Relaxed structures: Pbam PbZrO3(100) on P4mm PbTiO3(100)

1 cell of PbZrO3(100) on 6 of PbTiO3(100), with [001] along [001]; the film is strained by +0.9% and −1.0% in the plane and +0.3% along its normal. The learned potential PET-MAD placed the film on the substrate, for up to three pairs of terminations. DFT then relaxed up to 6 Å on each side of the interface, with the rest of the substrate held and the rest of the film rigid, and the same atoms of each slab alone.

The interface (174 O, 58 Pb, 30 Ti and 28 Zr atoms), relaxed in r2SCAN+rVV10:
290
Lattice="0 8.2659 0 -11.686 0 0 0 0 56" pbc="T T F"
O -9.741 2.581 7.619
O -5.845 2.581 7.619
O -1.95 2.581 7.619
Pb -11.676 3.959 7.631
Pb -7.781 3.959 7.631
Pb -3.886 3.959 7.631
O -9.741 6.714 7.619
O -5.845 6.714 7.619
O -1.95 6.714 7.619
Pb -11.676 8.092 7.631
Pb -7.781 8.092 7.631
Pb -3.886 8.092 7.631
O -9.745 0.439 9.48
O -5.849 0.439 9.48
O -1.954 0.439 9.48
Ti -9.734 2.214 9.467
Ti -5.839 2.214 9.467
Ti -1.944 2.214 9.467
O -7.793 2.579 9.499
O -3.898 2.579 9.499
O -0.002 2.579 9.499
O -9.745 4.572 9.48
O -5.849 4.572 9.48
O -1.954 4.572 9.48
Ti -9.734 6.347 9.467
Ti -5.839 6.347 9.467
Ti -1.944 6.347 9.467
O -7.793 6.712 9.499
O -3.898 6.712 9.499
O -0.002 6.712 9.499
O -9.742 2.558 11.471
O -5.847 2.558 11.471
O -1.951 2.558 11.471
Pb -11.678 4.118 11.495
Pb -7.783 4.118 11.495
Pb -3.887 4.118 11.495
O -9.742 6.691 11.471
O -5.847 6.691 11.471
O -1.951 6.691 11.471
Pb -11.678 8.251 11.495
Pb -7.783 8.251 11.495
Pb -3.887 8.251 11.495
O -9.738 0.443 13.405
O -5.843 0.443 13.405
O -1.948 0.443 13.405
Ti -9.738 2.231 13.405
Ti -5.843 2.231 13.405
Ti -1.948 2.231 13.405
O -7.791 2.542 13.405
O -3.895 2.542 13.405
O 0 2.542 13.405
O -9.738 4.576 13.405
O -5.843 4.576 13.405
O -1.948 4.576 13.405
Ti -9.738 6.364 13.405
Ti -5.843 6.364 13.405
Ti -1.948 6.364 13.405
O -7.791 6.676 13.405
O -3.895 6.676 13.405
O 0 6.676 13.405
Pb -7.791 0.016 15.353
Pb -3.895 0.016 15.353
Pb 0 0.016 15.353
O -9.738 2.542 15.353
O -5.843 2.542 15.353
O -1.948 2.542 15.353
Pb -7.791 4.149 15.353
Pb -3.895 4.149 15.353
Pb 0 4.149 15.353
O -9.738 6.676 15.353
O -5.843 6.676 15.353
O -1.948 6.676 15.353
O -9.738 0.443 17.3
O -5.843 0.443 17.3
O -1.948 0.443 17.3
Ti -9.738 2.231 17.3
Ti -5.843 2.231 17.3
Ti -1.948 2.231 17.3
O -7.791 2.542 17.3
O -3.895 2.542 17.3
O 0 2.542 17.3
O -9.738 4.576 17.3
O -5.843 4.576 17.3
O -1.948 4.576 17.3
Ti -9.738 6.364 17.3
Ti -5.843 6.364 17.3
Ti -1.948 6.364 17.3
O -7.791 6.676 17.3
O -3.895 6.676 17.3
O 0 6.676 17.3
Pb -7.791 0.016 19.248
Pb -3.895 0.016 19.248
Pb 0 0.016 19.248
O -9.738 2.542 19.248
O -5.843 2.542 19.248
O -1.948 2.542 19.248
Pb -7.791 4.149 19.248
Pb -3.895 4.149 19.248
Pb 0 4.149 19.248
O -9.738 6.676 19.248
O -5.843 6.676 19.248
O -1.948 6.676 19.248
O -3.909 6.666 21.147
O -9.72 0.479 21.213
O -5.86 0.456 21.192
O -1.945 0.457 21.171
Ti -5.812 2.233 21.163
Ti -1.947 2.227 21.158
Ti -9.737 2.256 21.209
O -11.682 2.548 21.205
O -3.905 2.523 21.151
O -7.785 2.562 21.218
O -9.723 4.598 21.208
O -5.858 4.576 21.205
O -1.941 4.576 21.166
Ti -5.818 6.346 21.15
Ti -1.949 6.339 21.151
Ti -9.731 6.364 21.203
O -11.681 6.684 21.219
O -7.783 6.697 21.199
Pb -7.745 0.052 23.127
O -2.01 2.506 23.112
O -5.84 6.677 23.129
O -2.043 6.661 23.081
Pb -11.632 0.033 23.186
Pb -3.887 0.066 23.24
O -9.733 2.55 23.201
O -5.827 2.479 23.161
Pb -7.736 4.164 23.211
O -9.695 6.712 23.176
Pb -11.658 4.162 23.305
Pb -3.869 4.211 23.372
Ti -1.92 2.15 24.918
Ti -1.899 6.386 24.9
O -0.047 6.628 24.926
O -1.962 0.388 25.028
Ti -5.791 2.201 24.992
O -0.076 2.499 25.038
O -5.839 4.604 24.994
O -1.958 4.607 25.046
Ti -5.797 6.37 24.952
O -5.824 0.45 25.098
Ti -9.613 2.289 25.125
O -7.762 2.503 25.102
O -3.9 2.505 25.149
Ti -9.619 6.476 25.113
O -3.922 6.647 25.135
O -7.764 6.658 25.126
O -9.755 0.453 25.325
O -9.721 4.611 25.302
O -9.87 2.479 27.034
O -9.977 6.626 27.014
Zr -10.118 0.415 27.508
Zr -9.994 4.545 27.465
Pb -1.717 3.071 27.716
Pb -1.635 6.791 27.849
O -0.056 4.454 28.326
O -0.175 0.449 28.369
Pb -5.003 7.33 28.393
O -2.695 4.762 28.742
O -5.799 1.054 28.895
O -5.831 4.246 28.874
O -2.981 8.217 28.913
O -8.861 0.414 28.972
O -8.829 4.751 28.972
Pb -4.562 2.811 29.849
O -1.453 2.573 29.925
O -1.033 6.686 30.055
Zr -7.153 4.786 30.179
O -6.703 6.838 30.182
Zr -1.481 0.531 30.328
Zr -7.235 0.629 30.256
Zr -1.437 4.694 30.406
Pb -10.162 2.614 30.497
O -7.697 2.652 30.649
Pb -10.142 6.765 30.618
O -11.437 0.652 31.461
O -11.369 4.511 31.462
O -8.632 0.108 31.815
O -5.802 4.318 31.809
O -8.581 5.177 31.846
O -2.715 0.473 31.871
O -5.884 0.916 31.897
O -2.727 4.775 31.869
O -9.879 2.621 32.877
Pb -7.176 2.677 32.935
Pb -7.325 6.791 33.042
O -10.524 6.762 33.07
Zr -4.309 0.562 33.166
Zr -4.312 4.701 33.163
Zr -10.153 0.561 33.252
Zr -10.153 4.7 33.257
O -4.681 6.761 33.352
O -3.971 2.63 33.503
Pb -1.347 2.625 33.451
Pb -1.421 6.769 33.496
O -0.075 0.816 34.498
O -0.067 4.431 34.504
O -2.852 0.167 34.681
O -8.703 0.395 34.687
O -8.697 4.863 34.686
O -2.861 5.089 34.688
O -5.645 0.826 34.865
O -5.643 4.442 34.867
Pb -4.366 2.64 35.916
O -1.747 2.627 35.865
Pb -4.292 6.76 35.872
O -1.034 6.763 36.011
Zr -7.246 0.554 36.114
Zr -7.245 4.695 36.117
Zr -1.402 0.558 36.205
Zr -1.402 4.698 36.203
O -6.877 6.761 36.303
Pb -10.206 2.636 36.403
Pb -10.136 6.753 36.446
O -7.591 2.626 36.457
O -11.487 0.825 37.453
O -11.482 4.447 37.45
O -8.696 0.168 37.639
O -2.86 0.391 37.633
O -2.852 4.859 37.637
O -8.704 5.095 37.632
O -5.916 0.813 37.82
O -5.909 4.428 37.814
O -9.814 2.632 38.813
Pb -7.263 6.766 38.823
Pb -7.187 2.616 38.867
O -10.524 6.762 38.971
Zr -4.309 0.562 39.067
Zr -4.312 4.701 39.064
Zr -10.153 0.561 39.153
Zr -10.153 4.7 39.157
O -4.681 6.761 39.253
O -3.971 2.63 39.403
Pb -1.347 2.625 39.352
Pb -1.421 6.769 39.397
O -0.075 0.816 40.399
O -0.067 4.431 40.405
O -2.852 0.167 40.582
O -8.703 0.395 40.588
O -8.697 4.863 40.587
O -2.861 5.089 40.589
O -5.645 0.826 40.766
O -5.643 4.442 40.767
Pb -4.366 2.64 41.816
O -1.747 2.627 41.766
Pb -4.292 6.76 41.773
O -1.034 6.763 41.912
Zr -7.246 0.554 42.015
Zr -7.245 4.695 42.018
Zr -1.402 0.558 42.106
Zr -1.402 4.698 42.103
O -6.877 6.761 42.204
Pb -10.206 2.636 42.304
Pb -10.136 6.753 42.347
O -7.591 2.626 42.358
O -11.411 0.731 43.233
O -11.437 4.502 43.268
O -8.66 0.17 43.548
O -2.904 4.865 43.487
O -8.675 5.075 43.534
O -2.783 0.32 43.643
O -5.873 0.816 43.701
O -5.922 4.463 43.752
O -9.769 2.626 44.585
Pb -7.253 2.657 44.691
Pb -7.306 6.707 44.651
O -10.501 6.773 44.87
Zr -10.233 0.604 44.998
Zr -4.295 0.552 44.975
Zr -10.307 4.672 45.03
Zr -4.215 4.72 44.966
O -4.75 6.759 45.168
O -4.155 2.624 45.44
Pb -1.41 7.126 45.439
O -0.217 0.855 46.083
O -0.032 4.182 46.263
O -8.737 4.728 46.445
O -8.8 0.569 46.514
O -3.024 0.08 46.592
O -3.036 5.108 46.593
O -5.769 0.71 46.778
O -5.778 4.555 46.815
Pb -1.289 2.615 46.93
Pb -4.182 6.709 47.584
Pb -4.718 2.655 47.655
Zr -7.419 0.54 47.79
Zr -7.441 4.73 47.797
O -7.349 6.767 48.321
O -7.26 2.623 48.383

The strained slab of Pbam PbZrO3(100) alone (84 O, 28 Pb and 28 Zr atoms), relaxed in r2SCAN+rVV10:
140
Lattice="0 8.2659 0 -11.686 0 0 0 0 34.56" pbc="T T F"
O -10.104 2.632 6.521
O -10.039 6.758 6.603
Zr -9.941 0.539 7.119
Zr -9.969 4.711 7.124
Pb -1.013 2.589 7.261
Pb -1.506 6.833 7.338
Pb -4.358 2.631 8.041
O -11.591 0.73 8.119
O -11.61 4.525 8.15
O -2.636 0.225 8.282
O -2.675 5.17 8.296
O -8.595 4.688 8.411
O -8.664 0.535 8.494
O -5.672 1.106 8.677
O -5.469 4.381 8.88
O -1.577 2.646 9.461
Pb -4.298 6.343 9.493
O -0.974 6.775 9.703
Zr -1.489 0.548 9.947
Zr -7.091 0.59 9.903
Zr -7.176 4.628 9.934
Zr -1.407 4.713 9.93
O -6.886 6.746 10.069
Pb -10.13 2.594 10.231
Pb -10.075 6.822 10.274
O -7.629 2.627 10.361
O -11.479 0.798 11.153
O -11.539 4.454 11.213
O -2.953 4.959 11.232
O -8.733 0.197 11.368
O -2.812 0.39 11.412
O -8.752 5.074 11.35
O -5.977 0.753 11.674
O -6.003 4.529 11.709
O -9.829 2.634 12.579
Pb -7.204 6.762 12.551
Pb -7.195 2.612 12.689
O -10.516 6.767 12.713
Zr -4.301 0.566 12.809
Zr -4.303 4.706 12.805
Zr -10.145 0.566 12.895
Zr -10.145 4.705 12.899
O -4.673 6.766 12.995
O -3.963 2.635 13.145
Pb -1.339 2.629 13.094
Pb -1.413 6.774 13.139
O -0.067 0.82 14.141
O -0.059 4.435 14.147
O -2.844 0.171 14.324
O -8.695 0.399 14.33
O -8.689 4.867 14.329
O -2.853 5.093 14.331
O -5.637 0.83 14.508
O -5.635 4.447 14.509
O -1.739 2.631 15.507
Pb -4.284 6.764 15.515
Pb -4.358 2.644 15.558
O -1.026 6.767 15.654
Zr -7.238 0.558 15.757
Zr -1.394 0.562 15.848
Zr -7.237 4.699 15.76
Zr -1.394 4.702 15.845
O -6.868 6.766 15.946
Pb -10.198 2.641 16.046
O -7.583 2.63 16.1
Pb -10.128 6.758 16.089
O -11.479 0.829 17.096
O -11.473 4.451 17.093
O -8.687 0.172 17.282
O -2.852 0.395 17.276
O -2.844 4.863 17.28
O -8.696 5.099 17.275
O -5.908 0.817 17.463
O -5.901 4.433 17.456
O -9.806 2.636 18.456
Pb -7.179 2.621 18.51
Pb -7.255 6.771 18.465
O -10.516 6.767 18.614
Zr -4.301 0.566 18.709
Zr -4.303 4.706 18.706
Zr -10.145 0.566 18.796
Zr -10.145 4.705 18.8
O -4.673 6.766 18.896
O -3.963 2.635 19.046
Pb -1.339 2.629 18.995
Pb -1.413 6.774 19.04
O -0.067 0.82 20.041
O -0.059 4.435 20.048
O -2.844 0.171 20.224
O -8.695 0.399 20.23
O -8.689 4.867 20.23
O -2.853 5.093 20.232
O -5.637 0.83 20.409
O -5.635 4.447 20.41
O -1.739 2.631 21.408
Pb -4.284 6.764 21.416
Pb -4.358 2.644 21.459
O -1.026 6.767 21.555
Zr -7.238 0.558 21.658
Zr -1.394 0.562 21.749
Zr -7.237 4.699 21.661
Zr -1.394 4.702 21.746
O -6.868 6.766 21.847
Pb -10.198 2.641 21.947
O -7.583 2.63 22
Pb -10.128 6.758 21.989
O -11.402 0.735 22.876
O -11.429 4.507 22.91
O -2.896 4.869 23.13
O -8.652 0.174 23.191
O -8.667 5.08 23.176
O -2.775 0.324 23.286
O -5.865 0.82 23.344
O -5.914 4.468 23.394
O -9.761 2.631 24.228
Pb -7.245 2.662 24.334
Pb -7.298 6.712 24.294
O -10.492 6.778 24.513
Zr -10.225 0.608 24.641
Zr -4.287 0.556 24.618
Zr -4.207 4.724 24.609
Zr -10.299 4.677 24.673
O -4.742 6.764 24.811
O -4.147 2.628 25.082
Pb -1.401 7.13 25.082
O -0.209 0.86 25.726
O -0.023 4.186 25.906
O -8.729 4.733 26.087
O -3.015 0.084 26.234
O -8.791 0.573 26.157
O -3.028 5.112 26.236
O -5.761 0.714 26.42
O -5.77 4.559 26.458
Pb -1.281 2.619 26.573
Pb -4.174 6.713 27.227
Pb -4.71 2.659 27.298
Zr -7.411 0.544 27.433
Zr -7.433 4.734 27.44
O -7.252 2.627 28.026
O -7.341 6.771 27.964

The interface (174 O, 58 Pb, 30 Ti and 28 Zr atoms), relaxed in r2SCAN+rVV10:
290
Lattice="0 8.2659 0 -11.686 0 0 0 0 56" pbc="T T F"
O -9.741 2.581 7.574
O -5.845 2.581 7.574
O -1.95 2.581 7.574
Pb -11.676 3.959 7.585
Pb -7.781 3.959 7.585
Pb -3.886 3.959 7.585
O -9.741 6.714 7.574
O -5.845 6.714 7.574
O -1.95 6.714 7.574
Pb -11.676 8.092 7.585
Pb -7.781 8.092 7.585
Pb -3.886 8.092 7.585
O -9.745 0.439 9.435
O -5.849 0.439 9.435
O -1.954 0.439 9.435
Ti -9.734 2.214 9.422
Ti -5.839 2.214 9.422
Ti -1.944 2.214 9.422
O -9.745 4.572 9.435
O -5.849 4.572 9.435
O -1.954 4.572 9.435
Ti -9.734 6.347 9.422
Ti -5.839 6.347 9.422
Ti -1.944 6.347 9.422
O -7.793 2.579 9.454
O -3.898 2.579 9.454
O -0.002 2.579 9.454
O -7.793 6.712 9.454
O -3.898 6.712 9.454
O -0.002 6.712 9.454
O -9.742 2.558 11.426
O -5.847 2.558 11.426
O -1.951 2.558 11.426
Pb -11.678 4.118 11.45
Pb -7.783 4.118 11.45
Pb -3.887 4.118 11.45
O -9.742 6.691 11.426
O -5.847 6.691 11.426
O -1.951 6.691 11.426
Pb -11.678 8.251 11.45
Pb -7.783 8.251 11.45
Pb -3.887 8.251 11.45
O -9.738 0.443 13.36
O -5.843 0.443 13.36
O -1.948 0.443 13.36
Ti -9.738 2.231 13.36
Ti -5.843 2.231 13.36
Ti -1.948 2.231 13.36
O -7.791 2.542 13.36
O -3.895 2.542 13.36
O 0 2.542 13.36
O -9.738 4.576 13.36
O -5.843 4.576 13.36
O -1.948 4.576 13.36
Ti -9.738 6.364 13.36
Ti -5.843 6.364 13.36
Ti -1.948 6.364 13.36
O -7.791 6.676 13.36
O -3.895 6.676 13.36
O 0 6.676 13.36
Pb -7.791 0.016 15.307
Pb -3.895 0.016 15.307
Pb 0 0.016 15.307
O -9.738 2.542 15.307
O -5.843 2.542 15.307
O -1.948 2.542 15.307
Pb -7.791 4.149 15.307
Pb -3.895 4.149 15.307
Pb 0 4.149 15.307
O -9.738 6.676 15.307
O -5.843 6.676 15.307
O -1.948 6.676 15.307
O -9.738 0.443 17.255
O -5.843 0.443 17.255
O -1.948 0.443 17.255
Ti -9.738 2.231 17.255
Ti -5.843 2.231 17.255
Ti -1.948 2.231 17.255
O -7.791 2.542 17.255
O -3.895 2.542 17.255
O 0 2.542 17.255
O -9.738 4.576 17.255
O -5.843 4.576 17.255
O -1.948 4.576 17.255
Ti -9.738 6.364 17.255
Ti -5.843 6.364 17.255
Ti -1.948 6.364 17.255
O -7.791 6.676 17.255
O -3.895 6.676 17.255
O 0 6.676 17.255
Pb -7.791 0.016 19.203
Pb -3.895 0.016 19.203
Pb 0 0.016 19.203
O -9.738 2.542 19.203
O -5.843 2.542 19.203
O -1.948 2.542 19.203
Pb -7.791 4.149 19.203
Pb -3.895 4.149 19.203
Pb 0 4.149 19.203
O -9.738 6.676 19.203
O -5.843 6.676 19.203
O -1.948 6.676 19.203
O -9.753 0.457 21.128
O -5.844 0.46 21.147
Ti -9.716 2.229 21.113
Ti -5.849 2.233 21.114
O -7.799 2.522 21.109
O -5.836 4.58 21.128
Ti -9.717 6.346 21.097
Ti -5.841 6.343 21.11
O -7.79 6.672 21.114
O -3.901 6.687 21.142
O -1.937 0.479 21.167
Ti -1.943 2.254 21.165
O -11.681 2.562 21.158
O -3.893 2.554 21.175
O -9.75 4.579 21.152
O -1.945 4.594 21.16
Ti -1.958 6.361 21.16
O -0.002 6.69 21.171
O -9.712 6.699 23.043
Pb -0.009 0.032 23.086
O -9.735 2.479 23.108
O -5.904 2.529 23.07
O -5.877 6.661 23.075
O -1.993 6.691 23.128
Pb -3.869 0.037 23.183
Pb -7.743 0.086 23.174
O -1.916 2.545 23.162
Pb -11.638 4.163 23.188
Pb -3.874 4.154 23.223
Pb -7.765 4.218 23.335
Ti -9.676 6.408 24.845
Ti -9.706 2.179 24.922
Ti -5.813 2.201 24.886
Ti -5.806 6.386 24.901
O -0.025 6.626 24.933
O -9.757 0.422 25.034
O -5.859 0.442 24.976
O -3.934 2.489 24.955
O -9.743 4.641 24.957
O -5.855 4.609 24.978
O -3.952 6.662 25.017
Ti -1.86 2.293 25.096
O -11.653 2.518 25.08
O -7.809 2.508 25.099
Ti -1.888 6.429 25.077
O -7.81 6.656 25.055
O -1.958 0.455 25.321
O -1.98 4.58 25.313
O -2.038 2.457 27.035
O -1.982 6.592 27.01
Zr -2.139 0.385 27.51
Zr -2.128 4.512 27.508
Pb -10.655 6.677 27.793
Pb -5.354 2.523 27.886
O -3.716 0.511 28.595
O -3.729 4.439 28.572
O -0.611 0.262 28.747
O -0.636 4.68 28.771
O -9.511 5.218 29.039
O -9.492 8.086 29.048
O -6.553 0.995 29.053
O -6.557 4.008 29.054
Pb -8.115 6.632 30.153
Zr -5.09 0.376 30.338
Zr -10.923 0.486 30.335
Pb -7.795 2.488 30.253
O -4.656 2.497 30.311
Zr -10.923 4.519 30.319
Zr -5.089 4.618 30.348
O -5.098 6.627 30.266
O -10.575 2.501 30.41
Pb -2.225 6.63 30.588
Pb -2.393 2.492 30.673
O -11.415 6.633 30.689
O -3.333 0.341 31.548
O -3.328 4.654 31.54
O -9.457 0.058 31.859
O -6.448 0.645 31.881
O -0.544 0.773 31.946
O -6.438 4.354 31.887
O -9.448 4.941 31.857
O -0.535 4.236 31.95
Pb -10.91 6.622 32.967
O -1.892 6.632 32.967
Pb -11.034 2.505 33.103
O -2.499 2.499 33.146
Zr -7.973 0.438 33.239
Zr -7.97 4.564 33.242
Zr -2.128 0.437 33.333
Zr -2.128 4.564 33.328
O -8.342 2.498 33.428
Pb -5.008 6.627 33.527
Pb -5.082 2.506 33.572
O -7.632 6.633 33.579
O -3.728 0.168 34.58
O -3.736 4.819 34.574
O -0.672 0.6 34.762
O -6.522 0.826 34.764
O -6.513 4.17 34.757
O -0.678 4.397 34.763
O -9.304 0.179 34.942
O -9.306 4.828 34.941
Pb -7.953 2.497 35.948
O -5.408 6.63 35.941
Pb -8.027 6.643 35.992
O -4.695 2.499 36.087
Zr -10.906 0.432 36.193
Zr -10.907 4.557 36.19
Zr -5.063 0.435 36.279
Zr -5.063 4.561 36.281
O -10.538 2.498 36.379
Pb -2.111 2.49 36.522
O -11.252 6.628 36.533
Pb -2.181 6.639 36.479
O -3.457 0.184 37.526
O -3.462 4.827 37.529
O -6.513 0.596 37.713
O -0.679 0.832 37.708
O -0.671 4.171 37.715
O -6.521 4.393 37.709
O -9.57 0.165 37.89
O -9.577 4.816 37.896
Pb -10.924 2.503 38.899
Pb -10.848 6.619 38.943
O -1.789 6.635 38.889
O -2.499 2.499 39.047
Zr -7.973 0.438 39.139
Zr -7.97 4.564 39.142
Zr -2.128 0.437 39.233
Zr -2.128 4.564 39.229
O -8.342 2.498 39.329
Pb -5.008 6.627 39.428
Pb -5.082 2.506 39.473
O -7.632 6.633 39.479
O -3.728 0.168 40.481
O -3.736 4.819 40.475
O -0.672 0.6 40.663
O -6.522 0.826 40.665
O -6.513 4.17 40.658
O -0.678 4.397 40.664
O -9.304 0.179 40.843
O -9.306 4.828 40.842
Pb -7.953 2.497 41.849
O -5.408 6.63 41.841
Pb -8.027 6.643 41.892
O -4.695 2.499 41.988
Zr -10.906 0.432 42.094
Zr -10.907 4.557 42.091
Zr -5.063 0.435 42.179
Zr -5.063 4.561 42.182
O -10.538 2.498 42.28
Pb -2.111 2.49 42.423
O -11.252 6.628 42.434
Pb -2.181 6.639 42.38
O -0.789 0.778 43.508
O -0.787 4.208 43.509
O -6.562 4.323 43.547
O -3.583 0.095 43.558
O -6.56 0.668 43.55
O -3.584 4.904 43.562
O -9.668 0.296 43.83
O -9.673 4.696 43.834
Pb -10.669 2.497 44.745
O -1.659 6.63 44.676
Pb -10.84 6.628 44.816
O -2.47 2.497 44.982
Zr -7.941 0.369 45.063
Zr -2.124 0.459 45.09
O -8.397 2.497 45.123
Zr -2.118 4.535 45.086
Zr -7.942 4.625 45.057
O -7.821 6.629 45.093
Pb -5.265 2.495 45.251
Pb -4.927 6.62 45.349
O -6.521 0.977 46.423
O -6.517 4.021 46.418
O -3.493 5.213 46.463
O -3.506 8.046 46.455
O -0.731 0.332 46.646
O -0.715 4.652 46.633
O -9.367 0.419 46.733
O -9.355 4.563 46.742
Pb -7.798 2.506 47.545
Pb -2.403 6.638 47.758
Zr -10.898 0.412 47.855
Zr -10.895 4.571 47.854
O -10.871 2.492 48.366
O -11.012 6.625 48.429

The strained slab of Pbam PbZrO3(100) alone (84 O, 28 Pb and 28 Zr atoms), relaxed in r2SCAN+rVV10:
140
Lattice="0 8.2659 0 -11.686 0 0 0 0 34.56" pbc="T T F"
O -2.05 6.645 6.548
O -2.152 2.511 6.6
Zr -2.141 0.436 7.118
Zr -2.143 4.587 7.118
Pb -10.691 6.655 7.276
Pb -5.238 2.512 7.434
O -3.674 0.47 8.236
O -3.681 4.554 8.23
O -0.648 0.326 8.359
O -0.658 4.694 8.367
O -9.555 5.232 8.53
O -9.549 8.069 8.535
O -6.506 1.005 8.578
O -6.509 4.019 8.579
Pb -8.15 6.646 9.689
Pb -7.755 2.51 9.779
Zr -5.092 0.39 9.93
Zr -10.912 0.495 9.897
O -4.638 2.513 9.868
Zr -10.912 4.534 9.894
Zr -5.094 4.636 9.927
O -5.159 6.646 9.9
O -10.572 2.514 9.989
Pb -2.224 6.647 10.146
Pb -2.385 2.513 10.236
O -11.407 6.647 10.26
O -3.338 0.349 11.131
O -3.337 4.677 11.127
O -9.423 0.063 11.385
O -6.46 0.699 11.443
O -6.457 4.329 11.445
O -9.421 4.963 11.384
O -0.527 0.772 11.519
O -0.526 4.257 11.519
Pb -10.932 6.644 12.531
O -1.872 6.647 12.55
Pb -11.037 2.514 12.668
O -2.499 2.513 12.713
Zr -7.972 0.452 12.806
Zr -7.97 4.579 12.809
Zr -2.128 0.452 12.9
Zr -2.128 4.578 12.896
O -8.341 2.513 12.995
Pb -5.082 2.521 13.139
O -7.632 6.647 13.146
Pb -5.008 6.642 13.094
O -3.728 0.182 14.148
O -3.736 4.833 14.141
O -0.672 0.614 14.329
O -6.522 0.84 14.332
O -6.513 4.184 14.324
O -0.677 4.412 14.33
O -9.303 0.194 14.51
O -9.306 4.843 14.508
Pb -7.952 2.511 15.516
O -5.408 6.644 15.508
Pb -8.027 6.657 15.559
O -4.694 2.514 15.654
Zr -10.906 0.446 15.76
Zr -5.063 0.449 15.846
Zr -10.906 4.571 15.757
Zr -5.063 4.575 15.848
O -10.537 2.512 15.946
Pb -2.18 6.653 16.046
Pb -2.11 2.505 16.089
O -11.252 6.643 16.1
O -3.456 0.198 17.093
O -3.461 4.842 17.097
O -6.513 0.61 17.28
O -0.679 0.846 17.275
O -0.67 4.185 17.282
O -6.52 4.408 17.276
O -9.57 0.179 17.457
O -9.576 4.83 17.463
Pb -10.923 2.518 18.466
Pb -10.848 6.633 18.511
O -1.789 6.649 18.456
O -2.499 2.513 18.614
Zr -7.972 0.452 18.707
Zr -7.97 4.579 18.71
Zr -2.128 0.452 18.801
Zr -2.128 4.578 18.796
O -8.341 2.513 18.896
Pb -5.082 2.521 19.04
O -7.632 6.647 19.047
Pb -5.008 6.642 18.995
O -3.728 0.182 20.048
O -3.736 4.833 20.042
O -0.672 0.614 20.23
O -6.522 0.84 20.232
O -6.513 4.184 20.225
O -0.677 4.412 20.231
O -9.303 0.194 20.41
O -9.306 4.843 20.409
Pb -7.952 2.511 21.416
O -5.408 6.644 21.409
Pb -8.027 6.657 21.459
O -4.694 2.514 21.555
Zr -10.906 0.446 21.661
Zr -5.063 0.449 21.747
Zr -10.906 4.571 21.658
Zr -5.063 4.575 21.749
O -10.537 2.512 21.847
Pb -2.18 6.653 21.947
Pb -2.11 2.505 21.99
O -11.252 6.643 22.001
O -3.582 0.109 23.125
O -6.56 0.682 23.118
O -0.789 0.792 23.076
O -0.787 4.222 23.076
O -6.562 4.337 23.115
O -3.583 4.918 23.129
O -9.668 0.31 23.398
O -9.673 4.71 23.401
O -1.659 6.644 24.244
Pb -10.669 2.511 24.312
Pb -10.84 6.642 24.384
O -2.47 2.511 24.549
Zr -7.941 0.383 24.63
Zr -7.942 4.639 24.624
Zr -2.124 0.473 24.657
O -8.397 2.511 24.691
Zr -2.117 4.549 24.653
O -7.821 6.644 24.66
Pb -5.265 2.509 24.818
Pb -4.927 6.634 24.916
O -6.52 0.991 25.991
O -6.516 4.035 25.985
O -3.493 5.228 26.03
O -3.506 8.06 26.023
O -0.731 0.347 26.213
O -0.714 4.667 26.2
O -9.367 0.433 26.3
O -9.354 4.578 26.309
Pb -7.798 2.52 27.112
Pb -2.402 6.652 27.325
Zr -10.898 0.427 27.422
Zr -10.895 4.585 27.421
O -10.871 2.506 27.934
O -11.012 6.639 27.996
